Relaxed structures: R3m BaTiO3(11-20) on P42/mnm SnO2(100)

2 cells of BaTiO3(11-20) on 3 of SnO2(100), with [1-102] along [01-1]; the film is strained by +2.6% and −1.8% in the plane and +0.3% along its normal. The learned potential PET-MAD placed the film on the substrate, for up to three pairs of terminations. DFT then relaxed up to 6 Å on each side of the interface, with the rest of the substrate held and the rest of the film rigid, and the same atoms of each slab alone.

The strained slab of R3m BaTiO3(11-20) alone (14 Ba, 42 O and 14 Ti atoms), relaxed in r2SCAN+rVV10:
70
Lattice="3.2048 4.7519 0 -6.4097 4.7519 0 0 0 33.6" pbc="T T F"
O -0.253 4.844 7.146
O -3.458 7.22 7.146
Ba 2.121 4.831 8.2
Ba -1.084 7.207 8.2
O 0.439 2.328 8.306
O -2.766 4.704 8.305
Ti -1.005 3.88 8.377
Ti -4.21 6.256 8.377
O -1.96 2.314 9.652
O -5.165 4.69 9.652
O -0.326 4.768 9.802
O -3.531 7.144 9.802
O 2.114 4.771 11.108
Ti 0.503 6.169 11.108
O -1.091 7.147 11.108
Ti -2.702 8.545 11.108
Ba 0.487 2.493 11.157
Ba -2.718 4.869 11.157
O -1.913 2.407 12.497
O -5.118 4.783 12.498
O -0.314 4.768 12.589
O -3.519 7.144 12.589
O 0.522 2.398 13.966
Ti -1.11 3.787 13.966
O -2.683 4.774 13.966
Ba 2.098 4.886 13.966
Ti -4.315 6.163 13.966
Ba -1.107 7.262 13.966
O -1.92 2.401 15.405
O -5.125 4.776 15.405
O -0.319 4.777 15.363
O -3.524 7.153 15.363
Ba 0.495 2.51 16.801
O 2.124 4.774 16.802
Ba -2.71 4.886 16.801
Ti 0.492 6.163 16.801
O -1.081 7.151 16.802
Ti -2.713 8.539 16.801
O -1.922 2.401 18.198
O -5.127 4.777 18.198
O -0.318 4.776 18.24
O -3.522 7.152 18.24
O 0.522 2.398 19.637
Ti -1.11 3.787 19.636
O -2.683 4.774 19.637
Ba 2.098 4.886 19.636
Ti -4.315 6.163 19.636
Ba -1.107 7.262 19.636
O -0.319 4.777 21.033
O -3.524 7.153 21.033
O -1.92 2.401 21.075
O -5.125 4.776 21.075
Ba 0.487 2.506 22.439
Ba -2.718 4.882 22.439
O 2.119 4.782 22.489
Ti 0.502 6.179 22.493
O -1.086 7.158 22.489
Ti -2.703 8.555 22.493
O -0.323 4.782 23.807
O -3.528 7.158 23.807
O -1.956 2.328 23.941
O -5.161 4.704 23.941
Ti -1.005 3.894 25.228
Ti -4.21 6.271 25.228
O 0.438 2.332 25.311
O -2.767 4.708 25.311
Ba 2.13 4.845 25.411
Ba -1.075 7.221 25.411
O -0.257 4.854 26.465
O -3.461 7.23 26.465
